Relaxed structures: C2/c Y2MoO6(010) on Fm-3m CaF2(110)

1 cell of Y2MoO6(010) on 4 of CaF2(110), with [001] along [001]; the film is strained by +1.9% and −1.1% in the plane and −0.1% along its normal. The learned potential PET-MAD placed the film on the substrate, for up to three pairs of terminations. DFT then relaxed up to 6 Å on each side of the interface, with the rest of the substrate held and the rest of the film rigid, and the same atoms of each slab alone.

The interface (40 Ca, 80 F, 16 Mo, 96 O and 32 Y atoms), relaxed in r2SCAN+rVV10:
264
Lattice="0 5.4269 0 -15.3495 0 0 0 0 53.76" pbc="T T F"
F -15.347 1.426 6.626
F -11.509 1.426 6.626
F -7.672 1.426 6.626
F -3.835 1.426 6.626
F -15.346 4 6.634
F -11.509 4 6.634
F -7.671 4 6.634
F -3.834 4 6.634
Ca -13.428 2.713 6.813
Ca -9.591 2.713 6.813
Ca -5.753 2.713 6.813
Ca -1.916 2.713 6.813
Ca -11.511 0 8.485
Ca -7.673 0 8.485
Ca -3.836 0 8.485
Ca 0.001 0 8.485
F -13.429 1.349 8.588
F -9.591 1.349 8.588
F -5.754 1.349 8.588
F -1.917 1.349 8.588
F -13.428 4.078 8.589
F -9.591 4.078 8.589
F -5.754 4.078 8.589
F -1.916 4.078 8.589
F -11.511 1.355 10.471
F -7.673 1.355 10.471
F -3.836 1.355 10.471
F 0.001 1.355 10.471
Ca -13.43 2.713 10.507
Ca -9.593 2.713 10.507
Ca -5.755 2.713 10.507
Ca -1.918 2.713 10.507
F -11.511 4.071 10.472
F -7.674 4.071 10.472
F -3.836 4.071 10.472
F 0.001 4.071 10.472
Ca -11.512 0 12.401
Ca -7.675 0 12.401
Ca -3.837 0 12.401
Ca 0 0 12.401
F -13.431 1.357 12.401
F -9.593 1.357 12.401
F -5.756 1.357 12.401
F -1.919 1.357 12.401
F -13.431 4.07 12.401
F -9.593 4.07 12.401
F -5.756 4.07 12.401
F -1.919 4.07 12.401
F -11.512 1.357 14.32
F -7.675 1.357 14.32
F -3.837 1.357 14.32
F 0 1.357 14.32
Ca -13.431 2.713 14.32
Ca -9.593 2.713 14.32
Ca -5.756 2.713 14.32
Ca -1.919 2.713 14.32
F -11.512 4.07 14.32
F -7.675 4.07 14.32
F -3.837 4.07 14.32
F 0 4.07 14.32
Ca -11.512 0 16.239
Ca -7.675 0 16.239
Ca -3.837 0 16.239
Ca 0 0 16.239
F -13.431 1.357 16.239
F -9.593 1.357 16.239
F -5.756 1.357 16.239
F -1.919 1.357 16.239
F -13.431 4.07 16.239
F -9.593 4.07 16.239
F -5.756 4.07 16.239
F -1.919 4.07 16.239
F -11.512 1.357 18.157
F -7.675 1.357 18.157
F -3.837 1.357 18.157
F 0 1.357 18.157
Ca -13.431 2.713 18.157
Ca -9.593 2.713 18.157
Ca -5.756 2.713 18.157
Ca -1.919 2.713 18.157
F -11.512 4.07 18.157
F -7.675 4.07 18.157
F -3.837 4.07 18.157
F 0 4.07 18.157
F -5.725 4.014 20.036
F -13.454 4.119 20.014
Ca -11.517 0.016 20.061
Ca -0.017 0.036 20.062
F -5.736 1.304 20.095
F -13.462 1.398 20.106
F -9.671 1.365 20.088
F -1.863 1.4 20.062
F -9.549 4.081 20.09
F -1.95 4.101 20.093
Ca -7.649 5.384 20.113
Ca -3.846 5.405 20.1
F -11.561 4.038 21.841
F -7.801 1.435 21.912
Ca -13.465 2.83 21.934
F -15.325 4.088 21.895
F -3.618 1.292 21.982
Ca -5.717 2.557 21.986
Ca -9.626 2.756 22.003
Ca -1.953 2.801 21.981
F -11.665 1.373 22.129
F -3.979 4.01 22.071
F -7.401 4.083 22.065
F -0.028 1.392 22.172
F -9.567 4.462 23.354
F -5.737 0.837 23.46
F -1.859 4.29 23.64
F -13.325 4.281 23.722
Ca -7.829 0.253 23.876
Ca -15.294 5.313 23.925
Ca -11.394 5.405 23.872
Ca -3.78 5.356 24.027
F -9.741 1.69 24.198
F -3.442 2.058 24.667
F -14.685 1.735 24.99
F -7.594 3.968 25.313
O -12.347 0.871 25.818
O -4.666 4.34 25.804
O -1.816 0.373 25.9
O -7.493 1.212 25.864
O -15.026 4.233 25.935
O -10.534 4.357 25.947
Y -8.848 2.608 26.529
Y -3.775 2.653 26.723
Y -6.335 5.181 26.882
Y -13.925 2.401 26.956
Mo -0.838 4.957 27.074
Mo -11.496 5.365 27.073
O -10.222 1.068 27.732
O -2.143 3.818 27.716
O -12.456 3.986 27.799
O -5.107 1.317 27.948
O -0.058 0.921 27.957
O -7.487 3.643 28.045
O -12.716 1.125 28.386
O -15.057 3.687 28.429
O -7.759 0.811 28.641
O -2.702 1.185 28.637
O -9.897 3.801 28.64
O -4.735 4.066 28.553
Mo -8.67 4.914 29.422
Mo -3.846 5.423 29.37
Y -6.279 2.451 29.462
Y -11.313 2.226 29.702
Y -1.159 2.641 29.699
Y -13.918 5.152 29.763
O -9.873 0.36 30.432
O -2.652 4.554 30.375
O -5.024 0.627 30.553
O -7.507 4.256 30.616
O -12.507 3.718 30.736
O -15.336 1.156 30.76
O -12.52 1.009 31.174
O -15.341 3.874 31.18
O -7.492 1.619 31.292
O -5.015 3.272 31.288
O -2.643 1.814 31.498
O -9.866 3.066 31.498
Y -13.926 2.445 32.137
Y -11.336 4.949 32.216
Y -1.169 5.361 32.218
Y -6.256 5.158 32.441
Mo -8.63 2.252 32.514
Mo -3.88 2.633 32.509
O -9.803 1.04 33.223
O -2.704 3.838 33.223
O -4.66 1.252 33.374
O -7.851 3.636 33.375
O -15.05 1.022 33.548
O -12.809 3.869 33.549
O -7.376 1.019 33.845
O -5.132 3.867 33.843
O -12.332 1.252 34.015
O -0.181 3.642 34.016
O -2.131 1.043 34.169
O -10.379 3.838 34.167
Mo -0.956 2.254 34.875
Mo -11.554 2.633 34.882
Y -13.93 5.158 34.951
Y -3.662 4.948 35.173
Y -8.845 5.364 35.174
Y -6.253 2.444 35.253
O -10.318 1.812 35.892
O -2.191 3.067 35.894
O -15.171 1.621 36.099
O -12.686 3.271 36.105
O -4.846 1.012 36.23
O -7.661 3.873 36.229
O -7.66 1.159 36.644
O -4.847 3.725 36.644
O -12.689 0.559 36.77
O -15.167 4.333 36.774
O -2.191 0.353 36.98
O -10.318 4.527 36.98
Y -6.251 5.158 37.619
Y -3.662 2.235 37.699
Y -8.843 2.648 37.7
Y -13.931 2.444 37.923
Mo -0.955 4.965 37.996
Mo -11.555 5.346 37.991
O -10.379 1.125 38.706
O -2.128 3.754 38.705
O -0.177 0.923 38.858
O -12.335 3.965 38.857
O -5.135 1.155 39.031
O -7.375 3.736 39.031
O -12.807 1.154 39.325
O -15.051 3.733 39.327
O -7.856 0.929 39.498
O -4.657 3.965 39.498
O -2.704 1.124 39.649
O -9.805 3.756 39.651
Y -6.256 2.444 40.433
Mo -8.631 4.967 40.358
Mo -3.88 5.347 40.364
Y -11.337 2.235 40.656
Y -1.17 2.65 40.657
Y -13.928 5.158 40.735
O -9.866 0.354 41.376
O -2.643 4.525 41.374
O -5.012 0.558 41.587
O -7.496 4.335 41.582
O -15.336 1.159 41.712
O -12.521 3.726 41.712
O -12.513 1.017 42.145
O -15.343 3.869 42.147
O -7.477 1.581 42.332
O -5.032 3.311 42.33
O -2.638 1.817 42.465
O -9.871 3.066 42.463
Y -13.927 2.444 43.157
Y -11.351 4.928 43.172
Y -1.153 5.384 43.175
Y -6.256 5.159 43.441
Mo -8.673 2.231 43.486
Mo -3.836 2.659 43.483
O -9.795 0.974 44.15
O -2.711 3.91 44.148
O -4.667 1.264 44.301
O -7.837 3.628 44.296
O -15.063 0.968 44.473
O -12.783 3.914 44.474
O -7.405 0.989 44.947
O -5.103 3.905 44.946
O -12.446 1.28 45.09
O -0.051 3.601 45.092
O -2.196 1.192 45.19
O -10.299 3.684 45.185
Y -13.923 5.154 45.812
Mo -1.001 2.328 45.987
Mo -11.499 2.555 45.986
Y -8.796 5.109 46.068
Y -3.717 5.212 46.067
Y -6.255 2.446 46.169
O -10.425 1.488 46.888
O -2.077 3.395 46.886
O -4.92 1.066 47.085
O -0.002 1.419 47.104
O -12.492 3.472 47.102
O -7.594 3.826 47.082

The strained slab of C2/c Y2MoO6(010) alone (16 Mo, 96 O and 32 Y atoms), relaxed in r2SCAN+rVV10:
144
Lattice="0 5.4269 0 -15.3495 0 0 0 0 34.56" pbc="T T F"
O -12.51 0.779 6.638
O -15.342 4.104 6.638
O -7.615 1.099 6.653
O -4.896 3.793 6.654
O -2.051 0.658 6.862
O -10.454 4.223 6.861
Y -8.811 2.389 7.643
Y -3.702 2.5 7.642
Y -6.256 5.16 7.551
Mo -0.98 5.016 7.762
Mo -11.525 5.291 7.762
Y -13.929 2.441 7.907
O -0.033 0.88 8.643
O -10.304 0.983 8.555
O -2.201 3.896 8.553
O -12.474 4.001 8.641
O -5.099 1.189 8.774
O -7.415 3.705 8.773
O -12.776 1.194 9.248
O -15.081 3.688 9.248
O -7.832 0.91 9.425
O -4.678 3.983 9.424
O -2.714 1.202 9.569
O -9.798 3.684 9.57
Mo -8.67 4.938 10.23
Mo -3.844 5.38 10.234
Y -6.258 2.446 10.266
Y -11.344 2.206 10.551
Y -1.168 2.681 10.551
Y -13.932 5.158 10.563
O -9.869 0.35 11.253
O -2.645 4.537 11.254
O -5.038 0.607 11.387
O -7.479 4.286 11.386
O -15.347 1.164 11.567
O -12.516 3.724 11.566
O -12.524 1.006 12.026
O -15.339 3.883 12.025
O -7.497 1.621 12.13
O -5.019 3.274 12.126
O -2.647 1.816 12.336
O -9.87 3.068 12.336
Y -13.93 2.446 12.975
Y -11.34 4.95 13.054
Y -1.173 5.363 13.056
Mo -3.884 2.635 13.347
Y -6.26 5.16 13.279
Mo -8.634 2.254 13.352
O -9.807 1.042 14.061
O -2.708 3.84 14.061
O -4.664 1.254 14.212
O -7.856 3.638 14.213
O -15.054 1.024 14.386
O -12.813 3.871 14.387
O -7.38 1.021 14.683
O -5.136 3.869 14.681
O -12.336 1.253 14.853
O -0.185 3.644 14.854
O -2.135 1.044 15.007
O -10.383 3.84 15.005
Mo -0.96 2.256 15.713
Mo -11.558 2.635 15.72
Y -13.934 5.16 15.789
Y -3.666 4.95 16.011
Y -8.849 5.366 16.012
Y -6.257 2.446 16.091
O -10.322 1.814 16.73
O -2.195 3.069 16.732
O -15.175 1.623 16.937
O -12.69 3.273 16.943
O -4.85 1.014 17.067
O -7.665 3.875 17.067
O -7.664 1.161 17.482
O -4.851 3.727 17.482
O -12.693 0.561 17.608
O -15.171 4.335 17.612
O -2.196 0.355 17.819
O -10.322 4.529 17.819
Y -3.666 2.237 18.537
Y -8.847 2.65 18.538
Y -6.255 5.16 18.457
Y -13.935 2.446 18.762
Mo -0.959 4.967 18.834
Mo -11.559 5.348 18.829
O -10.383 1.127 19.544
O -2.132 3.756 19.543
O -0.181 0.924 19.695
O -12.338 3.967 19.695
O -5.139 1.157 19.869
O -7.379 3.737 19.869
O -12.811 1.156 20.163
O -15.055 3.735 20.165
O -7.86 0.931 20.336
O -4.661 3.967 20.335
O -2.708 1.126 20.487
O -9.809 3.758 20.489
Mo -8.635 4.969 21.195
Mo -3.884 5.348 21.202
Y -6.26 2.446 21.271
Y -11.341 2.236 21.494
Y -1.175 2.652 21.495
Y -13.932 5.16 21.573
O -9.87 0.355 22.214
O -2.647 4.527 22.212
O -5.016 0.559 22.425
O -7.5 4.337 22.42
O -15.34 1.161 22.549
O -12.524 3.728 22.55
O -12.517 1.018 22.983
O -15.347 3.87 22.985
O -7.481 1.583 23.17
O -5.036 3.312 23.168
O -2.642 1.819 23.303
O -9.875 3.068 23.301
Y -13.931 2.446 23.995
Y -11.355 4.93 24.01
Y -1.157 5.386 24.014
Mo -8.677 2.233 24.324
Mo -3.84 2.661 24.321
Y -6.26 5.161 24.279
O -9.799 0.976 24.988
O -2.715 3.912 24.986
O -4.671 1.266 25.139
O -7.841 3.63 25.134
O -15.067 0.97 25.311
O -12.787 3.916 25.312
O -7.409 0.991 25.785
O -5.107 3.907 25.784
O -12.45 1.282 25.928
O -0.055 3.603 25.93
O -2.2 1.194 26.028
O -10.303 3.686 26.023
Y -13.927 5.156 26.651
Mo -1.005 2.329 26.825
Mo -11.503 2.557 26.824
Y -8.8 5.111 26.906
Y -3.721 5.214 26.905
Y -6.259 2.448 27.007
O -10.429 1.49 27.726
O -2.081 3.397 27.724
O -4.924 1.067 27.923
O -0.006 1.421 27.942
O -12.496 3.474 27.94
O -7.598 3.828 27.92

The interface (40 Ca, 80 F, 16 Mo, 96 O and 32 Y atoms), relaxed in r2SCAN+rVV10:
264
Lattice="0 5.4269 0 -15.3495 0 0 0 0 53.76" pbc="T T F"
F -15.347 1.426 6.535
F -11.509 1.426 6.535
F -7.672 1.426 6.535
F -3.835 1.426 6.535
F -15.346 4 6.543
F -11.509 4 6.543
F -7.671 4 6.543
F -3.834 4 6.543
Ca -13.428 2.713 6.723
Ca -9.591 2.713 6.723
Ca -5.753 2.713 6.723
Ca -1.916 2.713 6.723
Ca -11.511 0 8.394
Ca -7.673 0 8.394
Ca -3.836 0 8.394
Ca 0.001 0 8.394
F -13.429 1.349 8.497
F -9.591 1.349 8.497
F -5.754 1.349 8.497
F -1.917 1.349 8.497
F -13.428 4.078 8.499
F -9.591 4.078 8.499
F -5.754 4.078 8.499
F -1.916 4.078 8.499
F -11.511 1.355 10.381
F -7.673 1.355 10.381
F -3.836 1.355 10.381
F 0.001 1.355 10.381
Ca -13.43 2.713 10.417
Ca -9.593 2.713 10.417
Ca -5.755 2.713 10.417
Ca -1.918 2.713 10.417
F -11.511 4.071 10.382
F -7.674 4.071 10.382
F -3.836 4.071 10.382
F 0.001 4.071 10.382
Ca -11.512 0 12.311
Ca -7.675 0 12.311
Ca -3.837 0 12.311
Ca 0 0 12.311
F -13.431 1.357 12.311
F -9.593 1.357 12.311
F -5.756 1.357 12.311
F -1.919 1.357 12.311
F -13.431 4.07 12.311
F -9.593 4.07 12.311
F -5.756 4.07 12.311
F -1.919 4.07 12.311
F -11.512 1.357 14.229
F -7.675 1.357 14.229
F -3.837 1.357 14.229
F 0 1.357 14.229
Ca -13.431 2.713 14.229
Ca -9.593 2.713 14.229
Ca -5.756 2.713 14.229
Ca -1.919 2.713 14.229
F -11.512 4.07 14.229
F -7.675 4.07 14.229
F -3.837 4.07 14.229
F 0 4.07 14.229
Ca -11.512 0 16.148
Ca -7.675 0 16.148
Ca -3.837 0 16.148
Ca 0 0 16.148
F -13.431 1.357 16.148
F -9.593 1.357 16.148
F -5.756 1.357 16.148
F -1.919 1.357 16.148
F -13.431 4.07 16.148
F -9.593 4.07 16.148
F -5.756 4.07 16.148
F -1.919 4.07 16.148
F -11.512 1.357 18.067
F -7.675 1.357 18.067
F -3.837 1.357 18.067
F 0 1.357 18.067
Ca -13.431 2.713 18.067
Ca -9.593 2.713 18.067
Ca -5.756 2.713 18.067
Ca -1.919 2.713 18.067
F -11.512 4.07 18.067
F -7.675 4.07 18.067
F -3.837 4.07 18.067
F 0 4.07 18.067
F -13.414 4.034 19.911
F -5.767 4.105 19.944
Ca -7.687 0.032 20.007
Ca -3.848 0.007 19.98
F -13.437 1.299 19.952
F -9.519 1.404 19.99
F -5.777 1.392 20.04
F -2 1.355 19.993
F -9.625 4.098 20.032
F -1.869 4.065 20.007
Ca -11.508 5.418 19.964
Ca 0 5.399 20.007
F -11.378 1.404 21.764
F -0.134 1.43 21.817
Ca -13.444 2.608 21.782
F -3.843 4.039 21.777
F -7.614 4.071 21.844
Ca -1.95 2.733 21.929
Ca -5.766 2.816 21.893
F -11.708 4.065 21.949
Ca -9.625 2.833 21.977
F -15.059 4.14 21.975
F -7.696 1.399 22.131
F -3.952 1.362 22.072
F -13.445 1.06 23.379
F -1.824 4.369 23.367
F -9.541 4.579 23.396
F -5.594 4.312 23.639
Ca -11.482 0.12 23.687
Ca -0.098 0.224 23.84
Ca -3.648 5.387 23.818
Ca -7.562 5.328 23.896
F -1.976 1.623 24.102
F -10.675 2.178 24.365
F -6.629 1.653 24.844
F -14.907 3.896 25.265
O -11.97 0.004 25.797
O -4.454 0.756 25.842
O -7.237 4 25.843
O -9.138 0.41 25.925
O -15.105 1.118 25.866
O -2.639 4.264 25.919
Y -1.005 2.603 26.52
Y -10.928 1.706 26.562
Y -6.049 2.206 26.922
Y -13.812 5.211 26.868
Mo -8.313 4.712 27.047
Mo -3.599 5.232 27.08
O -9.632 3.54 27.51
O -2.326 0.959 27.731
O -4.603 3.841 27.739
O -7.442 0.661 27.938
O -14.984 3.594 28.013
O -12.522 1.245 28.112
O -4.821 0.98 28.383
O -7.218 3.508 28.392
O -12.268 4.01 28.511
O -15.212 0.741 28.637
O -10.084 0.883 28.565
O -2.062 3.729 28.592
Mo -0.819 4.844 29.377
Mo -11.401 5.289 29.381
Y -13.788 2.386 29.464
Y -3.463 2.12 29.686
Y -8.693 2.498 29.676
Y -6.091 5.037 29.73
O -10.176 4.385 30.342
O -2.028 0.254 30.406
O -12.538 0.49 30.612
O -15.043 4.159 30.588
O -7.51 1.037 30.739
O -4.673 3.603 30.708
O -7.515 3.752 31.144
O -4.691 0.893 31.153
O -15.013 1.502 31.269
O -12.536 3.155 31.265
O -10.164 1.696 31.475
O -2.038 2.948 31.475
Y -6.098 2.327 32.114
Y -3.508 4.831 32.193
Y -8.69 5.243 32.195
Y -13.777 5.04 32.418
Mo -0.802 2.134 32.491
Mo -11.401 2.515 32.486
O -1.974 0.922 33.2
O -10.225 3.72 33.2
O -12.181 1.134 33.352
O -0.023 3.518 33.352
O -7.221 0.904 33.526
O -4.981 3.751 33.526
O -14.897 0.901 33.822
O -12.653 3.749 33.82
O -4.503 1.134 33.992
O -7.702 3.525 33.993
O -9.652 0.925 34.146
O -2.55 3.72 34.144
Mo -8.477 2.136 34.852
Mo -3.726 2.515 34.859
Y -6.102 5.04 34.928
Y -13.774 2.326 35.23
Y -11.183 4.83 35.15
Y -1.017 5.246 35.151
O -2.489 1.694 35.869
O -9.712 2.949 35.871
O -7.342 1.503 36.076
O -4.858 3.153 36.082
O -12.367 0.894 36.207
O -15.182 3.755 36.206
O -15.181 1.042 36.621
O -12.368 3.607 36.621
O -4.861 0.441 36.747
O -7.339 4.215 36.751
O -9.712 0.235 36.958
O -2.49 4.409 36.958
Y -13.772 5.04 37.596
Y -11.183 2.117 37.676
Y -1.015 2.53 37.678
Y -6.102 2.326 37.901
Mo -8.477 4.847 37.973
Mo -3.727 5.228 37.968
O -2.55 1.007 38.683
O -9.649 3.636 38.682
O -7.698 0.805 38.835
O -4.506 3.847 38.834
O -12.656 1.037 39.008
O -14.896 3.618 39.008
O -4.979 1.036 39.302
O -7.223 3.615 39.304
O -0.027 0.811 39.475
O -12.178 3.847 39.475
O -10.225 1.006 39.626
O -1.977 3.638 39.628
Mo -0.802 4.849 40.335
Mo -11.401 5.229 40.341
Y -13.777 2.326 40.41
Y -3.508 2.117 40.633
Y -8.692 2.532 40.634
Y -6.099 5.04 40.712
O -2.037 0.236 41.353
O -10.164 4.407 41.351
O -12.533 0.44 41.564
O -15.017 4.217 41.559
O -7.508 1.042 41.689
O -4.692 3.608 41.689
O -4.675 0.878 42.11
O -7.515 3.74 42.133
O -12.535 3.217 42.219
O -15 1.528 42.331
O -10.164 1.665 42.443
O -2.009 2.978 42.469
Y -6.095 2.275 43.114
Y -3.474 4.809 43.116
Y -8.72 5.233 43.131
Mo -11.375 2.575 43.419
Y -13.759 5.154 43.405
Mo -0.799 2.191 43.528
O -1.928 0.86 44.086
O -10.039 3.569 44.229
O -12.198 1.297 44.306
O -15.256 3.637 44.269
O -7.145 0.597 44.44
O -4.71 3.544 44.431
O -12.479 3.959 44.739
O -14.916 1.062 44.95
O -4.491 0.929 45.076
O -7.275 3.086 45.068
O -2.272 3.402 45.173
O -9.557 0.708 45.393
Y -5.938 4.739 45.783
Mo -3.575 2.3 45.884
Mo -8.183 1.746 45.982
Y -0.996 5.118 45.972
Y -13.755 2.709 46.125
Y -10.808 4.232 46.259
O -2.491 1.28 46.855
O -9.052 2.941 46.961
O -4.554 3.199 47.029
O -7.187 0.812 47.097
O -14.956 4.13 47.065
O -11.973 2.877 47.198

The strained slab of C2/c Y2MoO6(010) alone (16 Mo, 96 O and 32 Y atoms), relaxed in r2SCAN+rVV10:
144
Lattice="0 5.4269 0 -15.3495 0 0 0 0 35.84" pbc="T T F"
O -11.968 0.126 7.178
O -4.582 0.476 7.334
O -14.989 1.366 7.297
O -7.189 3.521 7.264
O -9.061 0.214 7.389
O -2.511 3.996 7.512
Y -10.818 1.512 8.069
Y -13.76 5.4 8.229
Y -1.015 2.383 8.36
Mo -8.196 4.45 8.372
Mo -3.599 5.008 8.478
Y -5.964 2.013 8.555
O -9.566 3.411 8.964
O -2.307 0.699 9.195
O -7.294 0.366 9.289
O -4.52 3.634 9.272
O -14.938 3.76 9.396
O -12.49 1.253 9.603
O -4.741 0.821 9.925
O -7.156 3.297 9.909
O -12.222 4.02 10.015
O -15.27 0.904 10.08
O -10.059 0.852 10.113
O -1.944 3.557 10.263
Mo -0.81 4.887 10.82
Y -13.769 2.431 10.925
Mo -11.391 5.283 10.918
Y -3.487 2.067 11.223
Y -8.732 2.507 11.202
Y -6.113 4.968 11.227
O -2.023 0.249 11.879
O -10.184 4.366 11.891
O -15.013 4.226 12.016
O -12.555 0.504 12.116
O -7.53 1.011 12.205
O -4.684 3.566 12.229
O -4.721 0.861 12.678
O -7.531 3.736 12.66
O -15.023 1.495 12.776
O -12.545 3.148 12.773
O -10.174 1.689 12.983
O -2.047 2.942 12.983
Y -6.107 2.32 13.621
Y -3.517 4.824 13.701
Y -8.699 5.237 13.703
Y -13.786 5.033 13.926
Mo -0.811 2.127 13.998
Mo -11.411 2.508 13.994
O -1.984 0.916 14.708
O -10.234 3.713 14.708
O -12.19 1.127 14.859
O -0.032 3.511 14.86
O -7.231 0.897 15.033
O -4.99 3.744 15.034
O -14.906 0.895 15.33
O -12.662 3.743 15.328
O -4.512 1.127 15.5
O -7.711 3.518 15.501
O -9.661 0.918 15.653
O -2.559 3.713 15.652
Mo -8.486 2.129 16.36
Mo -3.735 2.509 16.366
Y -6.111 5.033 16.435
Y -13.783 2.32 16.738
Y -11.192 4.823 16.658
Y -1.026 5.239 16.659
O -2.498 1.687 17.377
O -9.721 2.942 17.378
O -7.352 1.497 17.584
O -4.867 3.147 17.59
O -12.376 0.888 17.714
O -15.192 3.748 17.714
O -15.191 1.035 18.128
O -12.377 3.601 18.129
O -4.87 0.434 18.255
O -7.348 4.208 18.259
O -9.722 0.228 18.465
O -2.499 4.403 18.465
Y -13.782 5.034 19.104
Y -11.192 2.111 19.183
Y -1.024 2.523 19.185
Y -6.111 2.32 19.408
Mo -8.486 4.841 19.48
Mo -3.736 5.222 19.476
O -2.56 1 20.19
O -9.658 3.629 20.19
O -7.707 0.798 20.342
O -4.515 3.84 20.341
O -12.665 1.031 20.516
O -14.905 3.611 20.515
O -4.988 1.029 20.81
O -7.232 3.608 20.812
O -0.036 0.804 20.983
O -12.187 3.84 20.982
O -10.234 1 21.134
O -1.986 3.632 21.135
Mo -0.811 4.843 21.842
Mo -11.41 5.222 21.849
Y -13.786 2.32 21.918
Y -3.518 2.11 22.14
Y -8.701 2.526 22.141
Y -6.108 5.033 22.22
O -2.047 0.229 22.86
O -10.173 4.401 22.859
O -12.542 0.433 23.072
O -15.026 4.21 23.066
O -7.517 1.035 23.196
O -4.701 3.601 23.196
O -4.684 0.872 23.618
O -7.524 3.733 23.64
O -12.544 3.211 23.727
O -15.009 1.522 23.839
O -10.173 1.658 23.951
O -2.018 2.971 23.976
Y -6.104 2.268 24.621
Y -3.483 4.802 24.624
Y -8.729 5.226 24.639
Mo -11.384 2.569 24.927
Y -13.768 5.147 24.913
Mo -0.808 2.185 25.036
O -1.937 0.853 25.593
O -10.048 3.562 25.736
O -12.207 1.29 25.813
O -15.265 3.631 25.776
O -7.154 0.59 25.948
O -4.719 3.537 25.939
O -12.489 3.952 26.246
O -14.925 1.056 26.458
O -4.5 0.922 26.584
O -7.284 3.08 26.576
O -2.281 3.396 26.681
O -9.567 0.701 26.9
Y -5.948 4.732 27.29
Mo -3.584 2.293 27.392
Mo -8.192 1.739 27.49
Y -1.005 5.111 27.479
Y -13.764 2.703 27.632
Y -10.817 4.226 27.766
O -2.5 1.274 28.363
O -9.061 2.934 28.469
O -4.564 3.192 28.537
O -7.196 0.806 28.605
O -14.965 4.124 28.573
O -11.982 2.871 28.705
